Relaxed structures: Nb(110) on ZrO2(101) (tetragonal zirconia structure)

The metal film is strained to fit the substrate, and the learned potential PET-MAD placed it. DFT then relaxed the substrate's upper half and the film's two nearest planes, with the rest of the film rigid.

The substrate's slab alone (36 O and 18 Zr atoms), relaxed in r2SCAN+rVV10:
54
Lattice="-6.3211 3.5935 0 -6.3211 -7.187 0 0 0 27.7063" pbc="T T F"
O -7.342 -5.202 5.5
O -7.342 -1.609 5.5
O -7.342 1.985 5.5
O -10.836 -3.549 5.751
O -4.515 -3.549 5.751
O -4.515 0.044 5.751
Zr -5.489 -5.314 6.36
Zr -5.489 -1.721 6.36
Zr -5.489 1.873 6.36
Zr -8.568 -3.667 6.455
Zr -8.568 -0.074 6.455
Zr -2.247 -0.074 6.455
O -9.403 -5.397 7.049
O -9.403 -1.803 7.049
O -3.082 -1.803 7.049
O -6.687 -3.484 7.276
O -6.687 0.109 7.276
O -0.366 0.109 7.276
O -5.256 -5.293 8.438
O -5.256 -1.699 8.438
O -5.256 1.894 8.438
O -8.82 -3.593 8.737
O -8.82 0 8.737
O -2.499 0 8.737
Zr -6.514 -3.594 9.327
Zr -9.674 -1.797 9.327
Zr -3.353 -1.797 9.327
Zr -6.514 0 9.327
Zr -0.193 0 9.327
Zr -3.353 1.797 9.327
O -7.405 -5.387 9.935
O -7.405 -1.793 9.935
O -7.405 1.8 9.935
O -10.94 -3.496 10.213
O -4.619 -3.496 10.213
O -4.619 0.098 10.213
O -9.519 -5.284 11.379
O -9.519 -1.69 11.379
O -3.198 -1.69 11.379
O -6.782 -3.594 11.605
O -6.782 -0.001 11.605
O -0.461 -0.001 11.605
Zr -7.636 -5.45 12.194
Zr -7.636 -1.856 12.194
Zr -7.636 1.737 12.194
Zr -10.716 -3.528 12.296
Zr -4.395 -3.528 12.296
Zr -4.395 0.065 12.296
O -5.363 -5.35 12.909
O -5.363 -1.756 12.909
O -5.363 1.837 12.909
O -8.853 -3.426 13.144
O -8.853 0.167 13.144
O -2.532 0.167 13.144

The strained film alone (36 Nb atoms), relaxed in r2SCAN+rVV10:
36
Lattice="-6.3211 3.5935 0 -6.3211 -7.187 0 0 0 27.7063" pbc="T T F"
Nb -6.935 -6.271 15.296
Nb -4.827 -3.875 15.296
Nb -7.637 -3.476 15.296
Nb -10.446 -3.077 15.296
Nb -2.72 -1.479 15.296
Nb -5.53 -1.08 15.296
Nb -8.339 -0.681 15.296
Nb -3.423 1.316 15.296
Nb -6.232 1.715 15.296
Nb -5.879 -5.073 17.547
Nb -8.689 -4.674 17.547
Nb -3.772 -2.678 17.547
Nb -6.582 -2.278 17.547
Nb -9.391 -1.879 17.547
Nb -1.665 -0.282 17.547
Nb -4.475 0.117 17.547
Nb -7.284 0.516 17.547
Nb -5.177 2.912 17.547
Nb -6.93 -6.271 19.884
Nb -4.823 -3.876 19.884
Nb -7.633 -3.476 19.884
Nb -10.442 -3.077 19.884
Nb -2.716 -1.48 19.884
Nb -5.526 -1.081 19.884
Nb -8.335 -0.681 19.884
Nb -3.419 1.315 19.884
Nb -6.228 1.714 19.884
Nb -5.877 -5.073 22.214
Nb -8.686 -4.674 22.214
Nb -3.77 -2.678 22.214
Nb -6.579 -2.278 22.214
Nb -9.389 -1.879 22.214
Nb -1.663 -0.282 22.214
Nb -4.472 0.117 22.214
Nb -7.281 0.516 22.214
Nb -5.174 2.912 22.214
